Relaxed crystal structures

Be7ZnSn8Sb16 (I-4), relaxed in HSEsol:
{"group": "I-4", "cell": {"a": 8.545, "c": 24.198}, "sites": [["Be", "2a", 0, 0, 0], ["Be", "2b", 0, 0, 0.5], ["Be", "2c", 0, 0.5, 0.25], ["Be", "8g", 0.245, 0.2531, 0.1235], ["Zn", "2d", 0, 0.5, 0.75], ["Sn", "4e", 0, 0, 0.2502], ["Sn", "4f", 0, 0.5, 0.5024], ["Sn", "8g", 0.2474, 0.2524, 0.3759], ["Sb", "8g", 0.0248, 0.2756, 0.1878], ["Sb", "8g", 0.025, 0.7718, 0.4392], ["Sb", "8g", 0.0245, 0.777, 0.9369], ["Sb", "8g", 0.0272, 0.264, 0.6835]]}

MnBe7Sn8Sb16 (I-4), relaxed in r2SCAN:
{"group": "I-4", "cell": {"a": 8.644, "c": 24.634}, "sites": [["Mn", "2a", 0, 0, 0], ["Be", "2b", 0, 0, 0.5], ["Be", "2c", 0, 0.5, 0.25], ["Be", "2d", 0, 0.5, 0.75], ["Be", "8g", 0.2428, 0.2449, 0.3728], ["Sn", "4e", 0, 0, 0.2467], ["Sn", "4f", 0, 0.5, 0.5006], ["Sn", "8g", 0.247, 0.7529, 0.3737], ["Sb", "8g", 0.0247, 0.2238, 0.4379], ["Sb", "8g", 0.0253, 0.722, 0.1868], ["Sb", "8g", 0.0248, 0.7294, 0.69], ["Sb", "8g", 0.0287, 0.2389, 0.9318]]}

Be7ZnSn8Sb16 (I-4), relaxed in r2SCAN:
{"group": "I-4", "cell": {"a": 8.634, "c": 24.533}, "sites": [["Be", "2a", 0, 0, 0], ["Be", "2b", 0, 0, 0.5], ["Be", "2c", 0, 0.5, 0.25], ["Be", "8g", 0.2453, 0.253, 0.1236], ["Zn", "2d", 0, 0.5, 0.75], ["Sn", "4e", 0, 0, 0.2502], ["Sn", "4f", 0, 0.5, 0.5022], ["Sn", "8g", 0.2477, 0.252, 0.3758], ["Sb", "8g", 0.0251, 0.276, 0.1878], ["Sb", "8g", 0.0252, 0.7723, 0.4391], ["Sb", "8g", 0.025, 0.7771, 0.937], ["Sb", "8g", 0.0275, 0.2649, 0.6838]]}

CaBe7Sn8Sb16 (I-4), relaxed in HSEsol:
{"group": "I-4", "cell": {"a": 8.595, "c": 24.639}, "sites": [["Ca", "2a", 0, 0, 0], ["Be", "2b", 0, 0, 0.5], ["Be", "2c", 0, 0.5, 0.25], ["Be", "2d", 0, 0.5, 0.75], ["Be", "8g", 0.2333, 0.2406, 0.3701], ["Sn", "4e", 0, 0, 0.2424], ["Sn", "4f", 0, 0.5, 0.5023], ["Sn", "8g", 0.2419, 0.2425, 0.6282], ["Sb", "8g", 0.0232, 0.2244, 0.4386], ["Sb", "8g", 0.0233, 0.7193, 0.1859], ["Sb", "8g", 0.0251, 0.7363, 0.6932], ["Sb", "8g", 0.0306, 0.2566, 0.9234]]}

VBe7Sn8Sb16 (P1), relaxed in r2SCAN:
{"group": "P1", "cell": {"a": 8.627, "b": 13.726, "c": 8.625, "alpha": 72.02, "beta": 90.36, "gamma": 108}, "sites": [["V", "1a", -0.0243, -0.0026, -0.0118], ["Be", "1a", 0.8739, 0.2548, 0.6168], ["Be", "1a", 0.2494, 0.5, 0.25], ["Be", "1a", 0.1273, 0.7487, 0.8696], ["Be", "1a", 0.4993, -0.0003, 0.5], ["Be", "1a", 0.3836, 0.2533, 0.1245], ["Be", "1a", 0.7498, 0.5001, 0.7505], ["Be", "1a", 0.6097, 0.7396, 0.3967], ["Sn", "1a", 0.0021, 0.0028, 0.494], ["Sn", "1a", 0.3896, 0.2569, 0.6149], ["Sn", "1a", 0.2424, 0.4931, 0.7557], ["Sn", "1a", 0.6199, 0.7465, 0.8755], ["Sn", "1a", 0.497, -0.001, 0.0006], ["Sn", "1a", 0.8741, 0.2501, 0.1258], ["Sn", "1a", 0.7541, 0.5063, 0.2436], ["Sn", "1a", 0.1234, 0.7491, 0.3764], ["Sb", "1a", 0.0977, 0.1322, 0.1597], ["Sb", "1a", 0.4654, 0.3752, 0.8381], ["Sb", "1a", 0.0532, 0.1421, 0.6876], ["Sb", "1a", 0.9066, 0.3725, 0.789], ["Sb", "1a", 0.3288, 0.6181, 0.4234], ["Sb", "1a", 0.6809, 0.8551, 0.1121], ["Sb", "1a", 0.284, 0.6218, 0.9623], ["Sb", "1a", 0.163, 0.8693, 0.0369], ["Sb", "1a", 0.5914, 0.1238, 0.6622], ["Sb", "1a", 0.9617, 0.3788, 0.334], ["Sb", "1a", 0.5387, 0.1244, 0.2146], ["Sb", "1a", 0.4206, 0.381, 0.2802], ["Sb", "1a", 0.8407, 0.6273, 0.908], ["Sb", "1a", 0.2141, 0.8762, 0.5865], ["Sb", "1a", 0.7869, 0.6248, 0.4654], ["Sb", "1a", 0.6624, 0.8758, 0.5408]]}

Be7HgSn8Sb16 (I-4), relaxed in HSEsol:
{"group": "I-4", "cell": {"a": 8.581, "c": 24.277}, "sites": [["Be", "2a", 0, 0, 0], ["Be", "2b", 0, 0, 0.5], ["Be", "2c", 0, 0.5, 0.25], ["Be", "8g", 0.2405, 0.2545, 0.1223], ["Hg", "2d", 0, 0.5, 0.75], ["Sn", "4e", 0, 0, 0.2505], ["Sn", "4f", 0, 0.5, 0.5041], ["Sn", "8g", 0.2453, 0.2538, 0.3766], ["Sb", "8g", 0.024, 0.2756, 0.1881], ["Sb", "8g", 0.0235, 0.778, 0.9365], ["Sb", "8g", 0.0252, 0.7691, 0.4405], ["Sb", "8g", 0.0287, 0.2548, 0.6801]]}

MgBe7Sn8Sb16 (I-4), relaxed in HSEsol:
{"group": "I-4", "cell": {"a": 8.572, "c": 24.337}, "sites": [["Mg", "2a", 0, 0, 0], ["Be", "2b", 0, 0, 0.5], ["Be", "2c", 0, 0.5, 0.25], ["Be", "2d", 0, 0.5, 0.75], ["Be", "8g", 0.2407, 0.2439, 0.3721], ["Sn", "4e", 0, 0, 0.2456], ["Sn", "4f", 0, 0.5, 0.5008], ["Sn", "8g", 0.2458, 0.2459, 0.6266], ["Sb", "8g", 0.0242, 0.2244, 0.4381], ["Sb", "8g", 0.0242, 0.7218, 0.1865], ["Sb", "8g", 0.0243, 0.7313, 0.6907], ["Sb", "8g", 0.0289, 0.2446, 0.9298]]}

CrBe7Sn8Sb16 (I-4), relaxed in HSEsol:
{"group": "I-4", "cell": {"a": 8.52, "c": 24.431}, "sites": [["Cr", "2a", 0, 0, 0], ["Be", "2b", 0, 0, 0.5], ["Be", "2c", 0, 0.5, 0.25], ["Be", "2d", 0, 0.5, 0.75], ["Be", "8g", 0.2414, 0.245, 0.3723], ["Sn", "4e", 0, 0, 0.2462], ["Sn", "4f", 0, 0.5, 0.5015], ["Sn", "8g", 0.2463, 0.2469, 0.6264], ["Sb", "8g", 0.0242, 0.225, 0.4382], ["Sb", "8g", 0.0244, 0.7216, 0.1867], ["Sb", "8g", 0.0247, 0.7302, 0.6904], ["Sb", "8g", 0.0295, 0.2363, 0.9307]]}

CrBe7Sn8Sb16 (I-4), relaxed in r2SCAN:
{"group": "I-4", "cell": {"a": 8.616, "c": 24.748}, "sites": [["Cr", "2a", 0, 0, 0], ["Be", "2b", 0, 0, 0.5], ["Be", "2c", 0, 0.5, 0.25], ["Be", "2d", 0, 0.5, 0.75], ["Be", "8g", 0.2419, 0.2451, 0.3725], ["Sn", "4e", 0, 0, 0.2465], ["Sn", "4f", 0, 0.5, 0.5011], ["Sn", "8g", 0.2469, 0.2469, 0.6264], ["Sb", "8g", 0.0245, 0.2242, 0.438], ["Sb", "8g", 0.0252, 0.7215, 0.1868], ["Sb", "8g", 0.0252, 0.7294, 0.6901], ["Sb", "8g", 0.0293, 0.2353, 0.9312]]}

Be7CdSn8Sb16 (I-4), relaxed in HSEsol:
{"group": "I-4", "cell": {"a": 8.578, "c": 24.307}, "sites": [["Be", "2a", 0, 0, 0], ["Be", "2b", 0, 0, 0.5], ["Be", "2c", 0, 0.5, 0.25], ["Be", "8g", 0.2406, 0.2552, 0.1222], ["Cd", "2d", 0, 0.5, 0.75], ["Sn", "4e", 0, 0, 0.2506], ["Sn", "4f", 0, 0.5, 0.5043], ["Sn", "8g", 0.2454, 0.254, 0.3766], ["Sb", "8g", 0.0241, 0.2757, 0.1881], ["Sb", "8g", 0.0238, 0.7781, 0.9365], ["Sb", "8g", 0.0248, 0.7688, 0.4406], ["Sb", "8g", 0.0287, 0.2545, 0.6799]]}
